Relaxed structures from a DFT study of these cases:
- solid Co(C14H24N2)(C5H5) (C14H24N2 has SMILES C(C=NC1CCCCC1)=NC1CCCCC1); molecular crystal, 2 formula units per primitive cell
- gaseous Co(C14H24N2)(C5H5) (C14H24N2 has SMILES C(C=NC1CCCCC1)=NC1CCCCC1); 2 formula units per primitive cell

They can include metastable forms, forms that only their symmetry keeps from distorting, and reference structures, such as a clean host or a free molecule. Many lattices were held, and may come from another functional.

The crystal (Co(C14H24N2)(C5H5)), relaxed in rev-vdW-DF2 with the lattice free:
{"group": "P-1", "cell": {"a": 8.381, "b": 10.303, "c": 10.773, "alpha": 104.84, "beta": 107.13, "gamma": 97.23}, "sites": [["C", "2i", 0.0003, 0.5734, 0.8157], ["C", "2i", 0.0076, 0.9069, 0.679], ["C", "2i", 0.0322, 0.0766, 0.8766], ["C", "2i", 0.035, 0.528, 0.681], ["C", "2i", 0.0582, 0.8851, 0.2391], ["C", "2i", 0.0746, 0.9481, 0.8259], ["C", "2i", 0.0758, 0.9906, 0.3615], ["C", "2i", 0.0922, 0.3908, 0.6614], ["C", "2i", 0.159, 0.5841, 0.9363], ["C", "2i", 0.2148, 0.4466, 0.9207], ["C", "2i", 0.2452, 0.3949, 0.7845], ["C", "2i", 0.3938, 0.3197, 0.3248], ["C", "2i", 0.4112, 0.8972, 0.7209], ["C", "2i", 0.4142, 0.2594, 0.1863], ["C", "2i", 0.4303, 0.8377, 0.581], ["C", "2i", 0.4337, 0.1102, 0.1637], ["C", "2i", 0.4551, 0.6898, 0.5589], ["C", "2i", 0.4553, 0.2635, 0.7608], ["C", "2i", 0.4992, 0.8635, 0.255], ["Co", "2i", 0.1803, 0.0903, 0.7553], ["H", "2i", 0.0153, 0.6928, 0.355], ["H", "2i", 0.0215, 0.815, 0.6096], ["H", "2i", 0.0401, 0.3276, 0.1723], ["H", "2i", 0.0637, 0.1347, 0.9835], ["H", "2i", 0.0799, 0.4806, 0.4059], ["H", "2i", 0.1045, 0.7905, 0.2341], ["H", "2i", 0.1081, 0.5025, 0.1872], ["H", "2i", 0.1163, 0.3689, 0.9266], ["H", "2i", 0.1297, 0.3645, 0.5694], ["H", "2i", 0.1348, 0.6175, 0.0337], ["H", "2i", 0.1362, 0.6084, 0.681], ["H", "2i", 0.1376, 0.9932, 0.4668], ["H", "2i", 0.1493, 0.8937, 0.888], ["H", "2i", 0.2647, 0.6649, 0.943], ["H", "2i", 0.2742, 0.2617, 0.3262], ["H", "2i", 0.2982, 0.8315, 0.7232], ["H", "2i", 0.3058, 0.2658, 0.102], ["H", "2i", 0.3163, 0.0461, 0.1619], ["H", "2i", 0.3165, 0.8424, 0.4996], ["H", "2i", 0.3338, 0.4561, 0.0046], ["H", "2i", 0.3371, 0.6221, 0.5523], ["H", "2i", 0.3537, 0.4713, 0.788], ["H", "2i", 0.377, 0.8826, 0.2633], ["H", "2i", 0.3812, 0.4276, 0.3402], ["H", "2i", 0.4497, 0.0686, 0.064], ["H", "2i", 0.4582, 0.0976, 0.4253], ["H", "2i", 0.4616, 0.6419, 0.2318], ["H", "2i", 0.4706, 0.6787, 0.8181], ["H", "2i", 0.4746, 0.6519, 0.4601], ["N", "2i", 0.2975, 0.2624, 0.7677], ["N", "2i", 0.3777, 0.0365, 0.7403]]}

A free molecule (19 C, 1 Co, 29 H and 2 N atoms), relaxed in rev-vdW-DF2:
51
pbc="F F F"
H -1.006 -2.581 1.208
H -2.814 -1.179 -0.066
H 3.678 -4.345 3.443
H 1.952 -4.599 3.135
H -2.29 3.988 -2.875
H -4.007 3.964 -3.312
H 3.339 -1.879 3.499
H 2.265 -2.66 4.669
H 3.228 -4.752 1
H 3.923 -3.148 1.274
H -4.557 2.735 -1.217
H -3.705 4.237 -0.831
H -3.978 1.477 -3.424
H -2.742 2.144 -4.5
H 0.357 -2.508 3.072
H 1.048 -0.895 3.329
H 2.006 -2.976 -0.32
H 0.939 -3.774 0.851
H -2.81 2.281 0.501
H -1.568 3.002 -0.529
H -1.854 0.204 -3.142
H -0.967 1.698 -2.816
H 2.403 -1.122 1.271
H -3.259 0.537 -1.161
H 0.253 2.993 -1.64
H 0.768 3.127 1.013
H 1.745 1.003 -2.71
H 2.573 1.197 1.598
H 3.177 -0.117 -0.705
C -0.807 -1.627 0.716
C -1.767 -0.883 0.04
N 0.407 -1.054 0.708
N -1.305 0.262 -0.492
C 2.792 -3.901 2.958
C -3.222 3.398 -2.783
C 2.461 -2.546 3.59
C 3.023 -3.766 1.449
C -3.58 3.248 -1.302
C -3.019 2.029 -3.439
C 1.258 -1.891 2.903
C 1.82 -3.113 0.759
C -2.516 2.441 -0.55
C -1.95 1.212 -2.705
C 1.506 -1.749 1.393
C -2.289 1.076 -1.215
C 0.947 2.358 -1.097
C 1.22 2.436 0.306
C 1.738 1.31 -1.667
C 2.178 1.423 0.61
C 2.497 0.728 -0.609
Co 0.51 0.558 -0.184
